Relaxed crystal structures

Na6Ge2Se7 (C2/c), relaxed in r2SCAN+rVV10:
{"group": "C2/c", "cell": {"a": 9.359, "b": 10.889, "c": 15.703, "beta": 104.58}, "sites": [["Na", "4a", 0, 0, 0], ["Na", "4e", 0, 0.0804, 0.25], ["Na", "8f", 0.1198, 0.3551, 0.575], ["Na", "8f", 0.2256, 0.2218, 0.86], ["Ge", "8f", 0.158, 0.4175, 0.3625], ["Se", "4e", 0, 0.5404, 0.25], ["Se", "8f", 0.0493, 0.238, 0.397], ["Se", "8f", 0.1237, 0.127, 0.6789], ["Se", "8f", 0.196, 0.4328, 0.9744]]}

Na4Ge2Se5 (P-1), relaxed in r2SCAN+rVV10:
{"group": "P-1", "cell": {"a": 7.017, "b": 8.034, "c": 10.609, "alpha": 73.48, "beta": 70.9, "gamma": 81.74}, "sites": [["Na", "1a", 0, 0, 0], ["Na", "1h", 0.5, 0.5, 0.5], ["Na", "2i", 0.0858, 0.4803, 0.3148], ["Na", "2i", 0.2045, 0.9998, 0.5923], ["Na", "2i", 0.2728, 0.493, 0.8967], ["Ge", "2i", 0.382, 0.1577, 0.1671], ["Ge", "2i", 0.4258, 0.8428, 0.2299], ["Se", "2i", 0.057, 0.245, 0.1539], ["Se", "2i", 0.1623, 0.7485, 0.43], ["Se", "2i", 0.2558, 0.2463, 0.7451], ["Se", "2i", 0.3555, 0.742, 0.0521], ["Se", "2i", 0.4609, 0.2541, 0.33]]}

Ba2GeSe4 (Ama2), relaxed in r2SCAN+rVV10:
{"group": "Ama2", "cell": {"a": 10.62, "b": 10.917, "c": 7.735}, "sites": [["Ba", "4a", 0, 0, 0], ["Ba", "4b", 0.25, 0.1876, 0.4446], ["Ge", "4b", 0.25, 0.2776, 0.9632], ["Se", "4b", 0.25, 0.0849, 0.8207], ["Se", "4b", 0.25, 0.4249, 0.7374], ["Se", "8c", 0.0651, 0.2896, 0.1339]]}
